Relaxed point defects in Cs2PbO2 (P-1)

Each is one defect in a periodic cell, named by the atoms that it adds and removes. Nearby atoms may have rearranged, and its site needn't be the most stable one. Unless it was free, the lattice is the bulk crystal's, which may come from another functional.

Cs in place of one O atom (Cs25O23Pb12, charge -1), relaxed in r2SCAN+rVV10:
60
Lattice="-0.2666 -6.2566 10.1535 -0.2585 7.7542 10.0654 -11.6926 6.9849 -0.0667" pbc="T T T"
Pb -4.874 3.88 1.423
Cs -10.815 7.371 1.64
O -8.666 6.505 3.44
O -1.244 0.302 3.809
Pb -6.878 5.887 4.544
Pb -2.885 -1.114 4.687
Cs -5.008 2.115 5.02
Cs -10.843 5.608 5.098
Pb -1.311 1.821 5.397
O -2.88 0.486 6.285
O -11.313 8.102 6.447
O -7.306 0.976 6.515
Cs -6.531 8.715 6.748
Cs -10.905 10.737 8.02
Cs -7.084 3.607 8.204
Cs -3.248 -3.313 8.295
Cs -5.117 0.136 8.352
Cs -9.26 7.14 8.384
Cs -1.377 0.062 8.691
Pb -3.073 3.705 8.713
Cs -9.117 0.154 8.809
Pb -11.003 3.714 8.831
Cs -5.013 6.752 8.935
Pb -7.235 11.037 8.951
O -4.682 2.768 9.702
O -8.737 9.755 9.781
O -5.527 9.949 9.814
O -0.883 -4.263 9.882
O -1.402 2.882 9.9
O -9.301 2.941 10.04
O -10.813 5.506 10.215
O -2.872 5.478 10.155
O -11.358 12.695 10.165
O -7.516 5.733 10.298
O -6.894 -1.433 10.573
O -3.631 -1.278 10.558
Pb -1.172 4.671 11.301
Pb -9.059 4.739 11.366
Cs -10.929 8.345 11.443
Cs -3.075 8.41 11.493
Cs -6.969 1.349 11.609
Cs -3.115 1.278 11.775
Cs -7.104 8.291 11.814
Cs -5.169 4.759 11.95
Cs -1.296 -2.245 12.113
Cs -9.149 11.695 12.071
O -4.791 7.392 13.621
O -0.886 0.375 13.805
O -9.34 7.995 13.842
O -6.172 1.666 14.321
Cs -9.488 2.734 14.675
Pb -10.876 6.647 14.789
Pb -4.431 3.06 14.874
Cs -3.471 -0.419 15.148
Cs -1.013 2.924 15.103
Cs -7.147 6.308 15.102
Pb -9.197 9.499 15.472
O -10.799 8.197 16.389
O -3.937 1.923 16.729
Cs -1.476 0.989 18.33

Cs in place of one O atom (Cs25O23Pb12, charge +2, atomic moments summing to 0.5 μB), relaxed in r2SCAN+rVV10:
60
Lattice="-0.2666 -6.2566 10.1535 -0.2585 7.7542 10.0654 -11.6926 6.9849 -0.0667" pbc="T T T"
Cs -10.725 7.567 1.797
Cs -8.888 4.12 1.942
O -8.494 6.726 3.642
O -1.333 0.177 3.789
Pb -2.974 -1.04 4.696
Pb -6.916 5.909 4.778
Cs -10.919 5.588 5.011
Cs -8.974 9.178 5.004
Cs -5.001 2.172 5.119
Pb -1.301 1.788 5.355
O -2.883 0.501 6.297
O -6.738 7.535 6.363
O -11.344 8.075 6.423
O -7.387 1.113 6.521
Cs -4.502 5.866 7.377
Cs -3.064 -3.224 8.134
Cs -9.231 7.16 8.158
Cs -10.893 10.701 8.25
Cs -5.09 0.314 8.336
Cs -7.144 3.615 8.303
Cs -1.325 0.114 8.756
Cs -9.202 0.342 8.796
Pb -2.882 3.441 8.849
Pb -10.919 3.785 8.816
Cs -6.055 8.118 9.159
O -0.857 -4.177 9.823
O -4.653 2.754 9.796
O -8.323 9.897 9.778
O -2.873 5.453 9.912
O -9.273 3.061 10.119
O -10.768 5.607 10.156
O -1.297 2.888 10.277
O -7.5 5.974 10.323
O -11.339 12.77 10.321
O -6.933 -1.136 10.426
O -3.614 -1.228 10.547
Pb -5.24 -2.165 11.431
Pb -9.038 4.928 11.379
Pb -1.275 4.864 11.38
Cs -2.994 8.297 11.43
Cs -10.865 8.334 11.533
Cs -7.005 1.539 11.665
Cs -5.13 4.945 11.781
Cs -3.244 1.396 11.946
Cs -1.162 -2.273 11.96
Cs -7.267 8.439 12.323
O -4.847 7.539 13.62
O -0.839 0.419 13.757
O -9.329 7.806 14.013
O -5.42 0.743 14.079
Cs -3.049 -0.852 14.664
Pb -10.967 6.683 14.962
Cs -1.405 2.888 15.086
Cs -7.121 6.337 15.27
Pb -5.455 2.51 15.422
Pb -9.294 9.548 15.421
O -10.933 8.402 16.381
O -3.789 1.975 16.65
Cs -1.403 1.028 18.399
Pb -7.419 5.056 18.935

Cs in place of one Pb atom (Cs25O24Pb11, charge -1), relaxed in r2SCAN+rVV10:
60
Lattice="-0.2666 -6.2566 10.1535 -0.2585 7.7542 10.0654 -11.6926 6.9849 -0.0667" pbc="T T T"
Cs -10.758 7.483 1.726
O -8.463 6.677 3.614
O -1.306 0.132 3.841
Pb -6.806 5.938 4.731
Pb -2.934 -1.047 4.808
Cs -5.055 2.175 5.024
Cs -10.822 5.603 5.1
Cs -3.025 5.622 5.054
Cs -8.923 9.077 5.108
Pb -1.275 1.811 5.305
O -6.734 7.569 6.238
O -2.899 0.619 6.278
O -7.389 1.039 6.392
O -11.312 8.107 6.382
Cs -10.957 10.681 8.143
Cs -3.124 -3.279 8.261
Cs -5.129 0.256 8.296
Cs -7.142 3.765 8.368
Cs -8.96 7.128 8.426
Cs -9.125 0.103 8.661
Cs -1.355 0.172 8.708
Cs -5.136 7.178 8.654
Pb -7.058 10.762 8.75
Pb -3.152 3.748 8.803
Pb -10.972 3.722 8.911
O -8.653 9.795 9.748
O -4.718 2.743 9.807
O -0.952 -4.28 9.932
O -5.356 9.994 9.947
O -9.35 2.711 9.974
O -1.459 2.953 10.013
O -11.014 5.587 10.106
O -6.883 -1.45 10.204
O -2.919 5.548 10.156
O -11.356 12.695 10.284
O -3.632 -1.228 10.387
O -7.114 5.939 10.354
Pb -5.186 -2.234 11.402
Pb -1.249 4.747 11.365
Cs -10.918 8.316 11.432
Cs -7.035 1.345 11.468
Cs -3.117 8.347 11.476
Cs -3.227 1.278 11.911
Cs -9.024 4.837 11.886
Cs -5.137 4.803 11.945
Cs -7.078 8.312 11.862
Cs -9.069 11.792 11.907
Cs -1.338 -2.217 11.973
O -4.839 7.426 13.743
O -0.94 0.42 13.757
O -5.463 0.889 13.907
O -9.352 7.746 13.86
Pb -11.019 6.633 14.836
Cs -1.359 2.925 15.12
Cs -7.14 6.331 15.174
Pb -9.299 9.466 15.311
Pb -5.413 2.549 15.395
O -10.923 8.283 16.3
O -3.701 1.891 16.463
Cs -1.446 1.025 18.432

Pb in place of one O atom (Cs24O23Pb13, charge +2), loosely relaxed in r2SCAN+rVV10:
60
Lattice="-0.2666 -6.2566 10.1535 -0.2585 7.7542 10.0654 -11.6926 6.9849 -0.0667" pbc="T T T"
Cs -8.736 4.09 1.926
Cs -10.756 7.51 1.869
O -1.328 0.216 3.761
O -8.418 6.679 3.866
Pb -2.947 -1.01 4.666
Cs -5.026 2.179 4.916
Cs -10.903 5.58 5.081
Pb -6.843 6.147 5.132
Cs -9.015 9.255 5.073
Pb -1.272 1.812 5.338
O -2.89 0.568 6.237
O -7.359 1.035 6.443
O -11.332 8.055 6.427
O -6.685 8.153 6.564
Cs -2.837 -3.223 8.039
Cs -5.034 0.356 8.209
Cs -10.943 10.612 8.203
Cs -7.18 3.407 8.341
Cs -4.874 6.014 8.275
Cs -9.092 7.009 8.256
Pb -6.163 9.001 8.649
Cs -1.282 0.111 8.72
Cs -9.37 0.44 8.788
Pb -2.861 3.471 8.868
Pb -10.938 3.762 8.957
O -8.185 9.744 9.21
O -4.632 2.76 9.786
O -0.844 -4.265 9.939
O -2.766 5.398 10.09
O -6.969 -1.193 10.249
O -9.301 2.981 10.237
O -3.628 -1.279 10.302
O -1.319 2.793 10.275
O -10.771 5.554 10.305
O -7.453 5.717 10.357
O -11.224 12.634 10.357
Pb -5.249 -2.39 10.941
Cs -3.078 8.225 11.327
Pb -1.151 4.737 11.452
Pb -9.022 4.815 11.488
Cs -10.913 8.266 11.541
Cs -7.042 1.387 11.718
Cs -3.283 1.173 11.925
Cs -5.065 4.764 11.911
Cs -7.184 8.175 11.935
Cs -1.326 -2.264 12.076
O -4.835 7.503 13.566
O -0.911 0.34 13.788
O -9.329 7.863 13.891
O -5.492 0.892 14.201
Pb -10.938 6.69 14.915
Cs -1.332 2.858 15.023
Cs -7.109 6.345 15.041
Cs -3.174 -0.648 15.24
Pb -9.235 9.538 15.356
Pb -5.206 2.686 15.483
O -10.924 8.43 16.303
O -3.742 1.863 16.775
Cs -1.436 0.947 18.41
Pb -7.691 5.386 18.49

Pb in place of one O atom (Cs24O23Pb13, charge +4), loosely relaxed in r2SCAN+rVV10:
60
Lattice="-0.2666 -6.2566 10.1535 -0.2585 7.7542 10.0654 -11.6926 6.9849 -0.0667" pbc="T T T"
Cs -10.712 7.357 1.785
Pb -5.592 4.472 2.457
O -8.605 6.49 3.585
O -1.246 0.265 3.747
Cs -2.841 5.384 5.009
Pb -7.179 5.859 4.99
Cs -4.939 2.003 5.124
Cs -10.969 5.529 5.152
Pb -1.33 1.651 5.504
O -6.746 7.821 5.94
O -2.843 0.132 6.28
O -7.319 0.912 6.539
O -11.305 7.971 6.505
Cs -10.99 10.674 8.103
Cs -7.146 3.567 8.245
Cs -8.943 7.443 8.242
Cs -5.127 0.255 8.302
Cs -5.182 6.995 8.312
Cs -1.319 0.116 8.749
Cs -9.213 0.192 8.681
Pb -3.231 3.562 8.706
Pb -11.191 3.947 8.877
O -4.766 2.623 9.85
O -8.387 10.039 9.815
O -1.726 -3.306 9.871
O -1.489 2.872 9.924
O -3.011 5.466 9.878
O -9.648 3.004 10.054
O -10.77 5.688 10.077
O -11.503 12.795 10.113
O -7.523 5.744 10.158
Pb -3.74 -2.954 10.333
O -6.613 -1.273 10.563
Pb -1.353 4.72 11.173
Pb -9.062 4.885 11.295
Cs -2.903 7.971 11.352
Cs -7.186 1.539 11.546
Cs -10.919 8.301 11.489
Cs -5.198 4.828 11.757
Cs -3.209 1.177 11.901
Cs -7.102 8.252 11.885
Cs -9.392 11.765 11.943
O -3.67 -1.833 12.104
Cs -0.827 -2.418 12.573
O -4.773 7.543 13.456
O -5.65 0.117 13.722
O -0.748 0.238 13.756
O -9.221 7.897 13.872
Pb -3.137 6.653 14.498
Cs -1.158 2.771 14.721
Pb -5.371 2.236 14.844
Pb -10.779 6.705 14.933
Cs -9.371 2.868 14.981
Cs -7.04 6.29 15.093
Pb -9.108 9.527 15.386
O -3.784 1.781 16.156
O -10.858 8.455 16.297
Cs -3.32 4.394 17.128
Cs -1.482 1.004 18.201
Pb -7.205 4.914 19.094

Pb in place of one O atom (Cs24O23Pb13, charge -2), relaxed in r2SCAN+rVV10:
60
Lattice="-0.2666 -6.2566 10.1535 -0.2585 7.7542 10.0654 -11.6926 6.9849 -0.0667" pbc="T T T"
Cs -10.853 7.267 1.525
Cs -8.691 3.979 2.071
O -8.59 6.592 3.545
O -1.279 0.211 3.843
Cs -9.827 9.097 4.334
Pb -2.875 -1.156 4.692
Cs -5.082 2.059 5.027
Cs -3.022 5.507 4.96
Pb -6.951 6.318 4.968
Cs -10.816 5.601 5.111
Pb -1.456 1.734 5.473
O -2.997 0.38 6.322
O -11.487 8.012 6.527
O -7.373 1.086 6.563
Cs -10.811 10.651 8.057
Cs -7.055 3.651 8.219
Cs -9.144 7.231 8.322
Cs -5.05 7.095 8.437
Cs -5.174 0.139 8.462
Pb -3.098 3.714 8.722
Cs -1.409 0.046 8.793
Cs -9.018 0.052 8.803
Pb -11.016 3.682 8.772
Pb -7.136 10.805 8.924
O -4.684 2.751 9.728
O -0.908 -4.288 9.84
O -1.432 2.891 9.938
O -8.702 9.694 9.918
O -9.341 2.911 10.013
O -10.852 5.488 10.108
O -2.88 5.509 10.096
O -5.387 9.984 10.119
O -7.535 5.686 10.245
O -11.294 12.568 10.238
O -3.494 -1.342 10.47
O -6.75 -1.269 10.681
Pb -1.218 4.658 11.307
Pb -9.11 4.758 11.307
Cs -3.136 8.347 11.403
Cs -10.899 8.38 11.414
Pb -5.077 -2.257 11.601
Cs -7.036 1.443 11.709
Cs -5.165 4.832 11.826
Cs -7.08 8.188 11.764
Cs -3.207 1.233 11.867
Cs -1.264 -2.313 12.05
O -4.752 7.354 13.62
O -0.872 0.383 13.735
O -5.428 0.774 13.948
O -9.327 8.067 13.868
Pb -10.861 6.68 14.749
Pb -4.666 2.672 14.962
Cs -1.161 2.884 15.106
Cs -7.131 6.416 15.121
Pb -9.29 9.559 15.524
Pb -7.249 2.989 16.34
O -10.823 8.177 16.396
O -3.447 1.693 16.521
Cs -3.568 4.402 18.309
Cs -1.377 0.909 18.353

Pb in place of one O atom (Cs24O23Pb13, charge +3, atomic moments summing to 0.4 μB), loosely relaxed in r2SCAN+rVV10:
60
Lattice="-0.2666 -6.2566 10.1535 -0.2585 7.7542 10.0654 -11.6926 6.9849 -0.0667" pbc="T T T"
Cs -10.808 7.373 1.725
Pb -5.525 4.352 2.403
O -8.649 6.53 3.534
O -1.307 0.282 3.737
Pb -2.897 -1.083 4.504
Pb -7.248 5.756 4.908
Cs -2.827 5.355 4.999
Cs -4.955 2.036 5.125
Cs -11.008 5.542 5.107
Pb -1.327 1.722 5.443
O -6.781 7.648 5.974
O -2.837 0.263 6.278
O -11.275 8.031 6.412
O -7.358 0.974 6.508
Cs -10.881 10.676 8.142
Cs -7.205 3.586 8.235
Cs -8.92 7.406 8.246
Cs -5.164 0.328 8.275
Cs -5.188 6.97 8.349
Cs -9.189 0.161 8.665
Cs -1.213 0.292 8.664
Pb -3.196 3.627 8.742
Pb -11.295 3.941 8.866
O -8.257 9.984 9.795
O -4.747 2.68 9.855
O -3.007 5.544 9.917
O -1.582 -3.6 9.952
O -1.48 2.935 9.992
O -9.673 2.992 9.995
Pb -3.389 -2.33 10.132
O -10.841 5.677 10.128
O -11.47 12.781 10.078
O -7.546 5.708 10.173
O -6.528 -1.267 10.578
Pb -1.349 4.819 11.204
Pb -9.111 4.817 11.271
Cs -3.14 8.281 11.418
Cs -7.184 1.496 11.532
Cs -10.898 8.296 11.492
Cs -5.194 4.85 11.785
Cs -3.219 1.171 11.872
Cs -7.131 8.19 11.891
Cs -9.339 11.774 11.859
O -3.628 -2.011 12.235
Cs -0.789 -2.462 12.612
O -4.861 7.481 13.591
O -5.677 0.042 13.737
O -0.75 0.238 13.731
O -9.244 7.866 13.888
Cs -1.186 2.753 14.721
Pb -5.453 2.115 14.835
Pb -10.809 6.679 14.938
Cs -9.324 2.858 14.982
Cs -7.087 6.276 15.159
Pb -9.171 9.533 15.364
O -3.833 1.676 16.12
O -10.9 8.431 16.291
Cs -3.428 4.209 17.113
Cs -1.501 1.074 18.313
Pb -6.937 4.795 19.173

Pb in place of one O atom (Cs24O23Pb13, charge +1, atomic moments summing to 0.5 μB), loosely relaxed in r2SCAN+rVV10:
60
Lattice="-0.2666 -6.2566 10.1535 -0.2585 7.7542 10.0654 -11.6926 6.9849 -0.0667" pbc="T T T"
Cs -8.71 4.084 1.873
Cs -10.743 7.503 1.872
O -1.294 0.211 3.783
O -8.436 6.654 3.781
Pb -2.911 -1.028 4.683
Cs -5.018 2.163 4.955
Pb -6.814 6.048 4.992
Cs -10.855 5.574 5.099
Cs -8.932 9.202 5.1
Pb -1.247 1.796 5.361
O -2.855 0.539 6.265
O -11.301 8.044 6.447
O -7.388 1.063 6.456
O -6.688 7.871 6.461
Cs -2.871 -3.192 8.067
Cs -5.045 0.298 8.234
Cs -4.938 6.142 8.237
Cs -11.003 10.585 8.199
Cs -8.983 7.07 8.303
Cs -7.163 3.437 8.353
Pb -6.037 9.293 8.634
Cs -1.274 0.116 8.75
Cs -9.409 0.505 8.776
Pb -2.927 3.503 8.878
Pb -10.937 3.808 8.96
O -8.142 9.758 9.331
O -4.662 2.742 9.818
O -0.83 -4.259 9.92
O -2.806 5.415 10.108
O -6.925 -1.204 10.179
O -9.309 3.007 10.234
O -3.582 -1.313 10.292
O -1.354 2.811 10.259
O -10.781 5.578 10.334
O -11.258 12.647 10.333
O -7.469 5.696 10.432
Pb -5.222 -2.333 11.123
Cs -3.075 8.241 11.343
Pb -1.17 4.745 11.444
Pb -9.054 4.806 11.534
Cs -10.912 8.289 11.553
Cs -7.024 1.356 11.663
Cs -3.291 1.135 11.921
Cs -5.081 4.766 11.928
Cs -7.15 8.19 11.909
Cs -1.341 -2.284 12.083
O -4.802 7.488 13.595
O -0.901 0.322 13.775
O -9.328 7.852 13.892
O -5.469 0.878 14.109
Pb -10.94 6.685 14.922
Cs -1.38 2.853 15.019
Cs -7.101 6.356 15.051
Cs -3.206 -0.674 15.201
Pb -9.251 9.545 15.337
Pb -5.274 2.626 15.488
O -10.945 8.445 16.289
O -3.702 1.828 16.693
Cs -1.468 0.958 18.401
Pb -7.867 5.416 18.475

Pb in place of one O atom (Cs24O23Pb13, charge -1, atomic moments summing to 0.4 μB), loosely relaxed in r2SCAN+rVV10:
60
Lattice="-0.2666 -6.2566 10.1535 -0.2585 7.7542 10.0654 -11.6926 6.9849 -0.0667" pbc="T T T"
Pb -4.801 3.953 1.433
Cs -10.841 7.266 1.51
Cs -8.747 3.98 2.079
O -8.56 6.618 3.563
O -1.276 0.217 3.859
Cs -9.879 9.098 4.324
Pb -2.883 -1.151 4.695
Cs -5.082 2.073 5.025
Cs -3.01 5.513 4.972
Pb -6.941 6.272 4.967
Cs -10.829 5.607 5.113
Pb -1.473 1.735 5.491
O -3.002 0.375 6.334
O -11.487 8.023 6.532
O -7.369 1.075 6.557
Cs -10.822 10.65 8.07
Cs -7.042 3.651 8.212
Cs -9.16 7.221 8.334
Cs -5.16 0.155 8.432
Cs -5.088 7.148 8.484
Pb -3.126 3.702 8.73
Cs -9.026 0.039 8.768
Cs -1.4 0.048 8.799
Pb -10.993 3.685 8.777
Pb -7.087 10.859 8.985
O -0.891 -4.275 9.843
O -4.699 2.739 9.76
O -1.448 2.891 9.936
O -8.652 9.742 9.92
O -9.315 2.898 10.006
O -10.817 5.49 10.126
O -2.911 5.513 10.078
O -5.354 9.94 10.083
O -7.514 5.707 10.229
O -11.309 12.562 10.243
O -3.525 -1.353 10.471
O -6.793 -1.384 10.605
Pb -9.069 4.747 11.295
Pb -1.248 4.665 11.3
Cs -3.109 8.335 11.42
Cs -10.894 8.384 11.42
Cs -7.024 1.379 11.664
Cs -5.171 4.817 11.839
Cs -7.082 8.188 11.793
Cs -3.193 1.231 11.865
Cs -1.245 -2.294 12.044
O -4.759 7.367 13.626
O -0.875 0.391 13.737
O -9.331 8.066 13.867
O -5.452 0.79 13.959
Pb -10.868 6.692 14.76
Pb -4.65 2.654 14.974
Cs -1.142 2.889 15.1
Cs -7.142 6.438 15.12
Pb -9.279 9.566 15.516
Pb -7.29 2.978 16.275
O -10.825 8.203 16.393
O -3.48 1.717 16.55
Cs -3.513 4.422 18.298
Cs -1.392 0.91 18.355

Pb in place of one Cs atom (Cs23O24Pb13, charge +1), loosely relaxed in r2SCAN+rVV10:
60
Lattice="-0.2666 -6.2566 10.1535 -0.2585 7.7542 10.0654 -11.6926 6.9849 -0.0667" pbc="T T T"
Cs -10.754 7.497 1.657
O -8.594 6.905 3.746
O -1.217 0.143 3.763
Pb -2.834 -1.027 4.807
Pb -6.882 6.023 4.759
Cs -4.967 2.143 5.043
Cs -10.833 5.414 4.953
Pb -8.892 8.73 4.984
Cs -3.06 5.629 5.05
Pb -1.022 1.789 5.192
O -10.771 8.055 6.013
O -7.094 7.772 6.151
O -2.588 0.661 6.27
O -7.379 1.075 6.426
Cs -10.925 10.669 8.131
Cs -3.15 -3.328 8.246
Cs -7.084 3.696 8.183
Cs -5.089 0.2 8.253
Cs -9.046 7.225 8.418
Cs -9.112 0.132 8.649
Cs -5.282 7.152 8.677
Cs -1.332 0.126 8.767
Pb -10.959 3.745 8.793
Pb -3.209 3.733 8.792
Pb -7.036 10.746 8.773
O -0.852 -4.245 9.842
O -4.78 2.741 9.824
O -8.623 9.81 9.825
O -9.258 2.939 9.977
O -1.498 2.929 9.962
O -5.342 9.964 9.99
O -2.978 5.539 10.143
O -6.824 -1.434 10.192
O -10.772 5.526 10.188
O -11.379 12.677 10.243
O -3.545 -1.245 10.352
O -7.463 5.71 10.392
Pb -1.275 4.726 11.328
Pb -5.124 -2.219 11.39
Cs -6.997 1.399 11.436
Pb -9.066 4.718 11.384
Cs -3.103 8.343 11.446
Cs -10.925 8.35 11.524
Cs -9.048 11.817 11.839
Cs -3.248 1.281 11.92
Cs -7.102 8.267 11.923
Cs -1.256 -2.226 12.028
Cs -5.15 4.821 11.984
O -0.976 0.402 13.787
O -4.759 7.446 13.785
O -9.376 7.839 13.877
O -5.579 0.951 13.981
Pb -11.009 6.672 14.869
Cs -1.44 2.859 15.144
Cs -7.253 6.279 15.15
Pb -9.291 9.514 15.337
Pb -5.496 2.648 15.423
O -10.936 8.368 16.33
O -3.945 1.835 16.587
Cs -1.484 0.962 18.424
